Relaxed structures from a DFT study of Au (Fm-3m); in shear on (110) along [1-10]

They can include metastable forms, forms that only their symmetry keeps from distorting, and reference structures, such as a clean host or a free molecule. Many lattices were held, and may come from another functional.

The crystal (Au), relaxed in r2SCAN with its shear strain held at 1.4% and its other strains free:
{"group": "Fmmm", "cell": {"a": 4.096, "b": 4.125, "c": 4.154}, "sites": [["Au", "4a", 0, 0, 0]]}

The crystal (Au), relaxed in r2SCAN with its shear strain held at 3.5% and its other strains free:
{"group": "C2/m", "cell": {"a": 4.051, "b": 4.131, "c": 2.915, "beta": 133.98}, "sites": [["Au", "2a", 0, 0, 0]]}

The crystal (Au), relaxed in r2SCAN with its shear strain held at 7% and its other strains free:
{"group": "C2/m", "cell": {"a": 3.961, "b": 4.174, "c": 2.902, "beta": 132.93}, "sites": [["Au", "2a", 0, 0, 0]]}

The crystal (Au), relaxed in r2SCAN with its shear strain held at 10.5% and its other strains free:
{"group": "C2/m", "cell": {"a": 3.865, "b": 4.232, "c": 2.886, "beta": 131.87}, "sites": [["Au", "2a", 0, 0, 0]]}

The crystal (Au), relaxed in r2SCAN with its shear strain held at 17.5% and its other strains free:
{"group": "C2/m", "cell": {"a": 3.676, "b": 4.353, "c": 2.863, "beta": 129.79}, "sites": [["Au", "2a", 0, 0, 0]]}

The crystal (Au), relaxed in r2SCAN with its shear strain held at 21% and its other strains free:
{"group": "C2/m", "cell": {"a": 3.583, "b": 4.415, "c": 2.854, "beta": 128.72}, "sites": [["Au", "2a", 0, 0, 0]]}

The crystal (Au), relaxed in r2SCAN with its shear strain held at 24.5% and its other strains free:
{"group": "C2/m", "cell": {"a": 3.491, "b": 4.479, "c": 2.847, "beta": 127.65}, "sites": [["Au", "2a", 0, 0, 0]]}

The crystal (Au), relaxed in r2SCAN with its shear strain held at 12.25% and its other strains free:
{"group": "C2/m", "cell": {"a": 3.817, "b": 4.263, "c": 2.88, "beta": 131.36}, "sites": [["Au", "2a", 0, 0, 0]]}

The crystal (Au), relaxed in r2SCAN with its shear strain held at 14% and its other strains free:
{"group": "C2/m", "cell": {"a": 3.769, "b": 4.293, "c": 2.873, "beta": 130.84}, "sites": [["Au", "2a", 0, 0, 0]]}

The crystal (Au), relaxed in PBEsol with its shear strain held at 1.4% and its other strains free:
{"group": "Fmmm", "cell": {"a": 4.055, "b": 4.084, "c": 4.112}, "sites": [["Au", "4a", 0, 0, 0]]}

The crystal (Au), relaxed in PBEsol with its shear strain held at 3.5% and its other strains free:
{"group": "C2/m", "cell": {"a": 4.005, "b": 4.1, "c": 2.882, "beta": 133.98}, "sites": [["Au", "2a", 0, 0, 0]]}

The crystal (Au), relaxed in PBEsol with its shear strain held at 7% and its other strains free:
{"group": "C2/m", "cell": {"a": 3.918, "b": 4.137, "c": 2.871, "beta": 132.94}, "sites": [["Au", "2a", 0, 0, 0]]}

The crystal (Au), relaxed in PBEsol with its shear strain held at 10.5% and its other strains free:
{"group": "C2/m", "cell": {"a": 3.824, "b": 4.192, "c": 2.857, "beta": 131.89}, "sites": [["Au", "2a", 0, 0, 0]]}

The crystal (Au), relaxed in PBEsol with its shear strain held at 17.5% and its other strains free:
{"group": "C2/m", "cell": {"a": 3.638, "b": 4.31, "c": 2.833, "beta": 129.79}, "sites": [["Au", "2a", 0, 0, 0]]}

The crystal (Au), relaxed in PBEsol with its shear strain held at 21% and its other strains free:
{"group": "C2/m", "cell": {"a": 3.545, "b": 4.372, "c": 2.824, "beta": 128.72}, "sites": [["Au", "2a", 0, 0, 0]]}

The crystal (Au), relaxed in PBEsol with its shear strain held at 12.25% and its other strains free:
{"group": "C2/m", "cell": {"a": 3.778, "b": 4.221, "c": 2.85, "beta": 131.37}, "sites": [["Au", "2a", 0, 0, 0]]}

The crystal (Au), relaxed in PBEsol with its shear strain held at 15.75% and its other strains free:
{"group": "C2/m", "cell": {"a": 3.684, "b": 4.28, "c": 2.839, "beta": 130.32}, "sites": [["Au", "2a", 0, 0, 0]]}

The crystal (Au), relaxed in PBEsol with its shear strain held at 14% and its other strains free:
{"group": "C2/m", "cell": {"a": 3.731, "b": 4.249, "c": 2.844, "beta": 130.85}, "sites": [["Au", "2a", 0, 0, 0]]}

The crystal (Au), relaxed in RPBE with its shear strain held at 1.4% and its other strains free:
{"group": "Fmmm", "cell": {"a": 4.17, "b": 4.2, "c": 4.229}, "sites": [["Au", "4a", 0, 0, 0]]}

The crystal (Au), relaxed in RPBE with its shear strain held at 3.5% and its other strains free:
{"group": "C2/m", "cell": {"a": 4.122, "b": 4.211, "c": 2.966, "beta": 133.98}, "sites": [["Au", "2a", 0, 0, 0]]}

The crystal (Au), relaxed in RPBE with its shear strain held at 7% and its other strains free:
{"group": "C2/m", "cell": {"a": 4.032, "b": 4.251, "c": 2.954, "beta": 132.93}, "sites": [["Au", "2a", 0, 0, 0]]}

The crystal (Au), relaxed in RPBE with its shear strain held at 10.5% and its other strains free:
{"group": "C2/m", "cell": {"a": 3.936, "b": 4.306, "c": 2.939, "beta": 131.86}, "sites": [["Au", "2a", 0, 0, 0]]}

The crystal (Au), relaxed in RPBE with its shear strain held at 17.5% and its other strains free:
{"group": "C2/m", "cell": {"a": 3.744, "b": 4.43, "c": 2.915, "beta": 129.77}, "sites": [["Au", "2a", 0, 0, 0]]}

The crystal (Au), relaxed in RPBE with its shear strain held at 21% and its other strains free:
{"group": "C2/m", "cell": {"a": 3.65, "b": 4.493, "c": 2.906, "beta": 128.71}, "sites": [["Au", "2a", 0, 0, 0]]}

The crystal (Au), relaxed in RPBE with its shear strain held at 24.5% and its other strains free:
{"group": "C2/m", "cell": {"a": 3.555, "b": 4.559, "c": 2.899, "beta": 127.65}, "sites": [["Au", "2a", 0, 0, 0]]}

The crystal (Au), relaxed in RPBE with its shear strain held at 12.25% and its other strains free:
{"group": "C2/m", "cell": {"a": 3.888, "b": 4.337, "c": 2.933, "beta": 131.36}, "sites": [["Au", "2a", 0, 0, 0]]}

The crystal (Au), relaxed in RPBE with its shear strain held at 14% and its other strains free:
{"group": "C2/m", "cell": {"a": 3.84, "b": 4.367, "c": 2.926, "beta": 130.83}, "sites": [["Au", "2a", 0, 0, 0]]}
